Relaxed structures from a DFT study of gaseous ZrCl3(OEt); name: trichloro(ethoxo)zirconium

They can include metastable forms and fragments. An ion may have rearranged or come apart. Learned potentials proposed many of the starting structures.

The neutral form of ZrCl3(OEt) (2 C, 3 Cl, 5 H, 1 O and 1 Zr atoms, singlet), relaxed in ωB97X-D3(BJ):
12
pbc="F F F"
Zr 1.297 0.322 -1.701
Cl 3.486 1.058 -1.315
Cl -0.044 2.098 -2.423
Cl 1.261 -1.415 -3.27
C -1.433 0.106 1.156
C -0.114 -0.638 1.091
O 0.583 -0.306 -0.097
H -1.96 -0.15 2.079
H -1.267 1.186 1.139
H -2.068 -0.161 0.309
H -0.269 -1.72 1.095
H 0.528 -0.38 1.937

The cation of ZrCl3(OEt) (2 C, 3 Cl, 5 H, 1 O and 1 Zr atoms, charge +1, doublet), relaxed in ωB97X-D3(BJ):
12
pbc="F F F"
Zr 1.321 0.48 -1.581
Cl 3.542 0.392 -2.075
Cl 0.486 2.601 -1.473
Cl 0.042 -0.897 -2.876
C -1.418 -0.159 0.732
C -0.033 -0.463 1.226
O 0.999 -0.252 0.39
H -2.147 -0.362 1.517
H -1.503 0.893 0.447
H -1.661 -0.783 -0.133
H 0.117 -1.499 1.638
H 0.256 0.049 2.187

The anion of ZrCl3(OEt) (2 C, 3 Cl, 5 H, 1 O and 1 Zr atoms, charge -1, doublet), relaxed in ωB97X-D3(BJ):
12
pbc="F F F"
Zr 1.389 0.229 -1.634
Cl 3.518 1.451 -1.696
Cl -0.057 2.183 -1.969
Cl 2.068 -1.722 -2.947
C -1.52 0.14 1.105
C -0.235 -0.674 1.017
O 0.293 -0.637 -0.27
H -1.922 0.124 2.124
H -1.328 1.175 0.81
H -2.271 -0.267 0.422
H -0.435 -1.719 1.299
H 0.5 -0.282 1.738
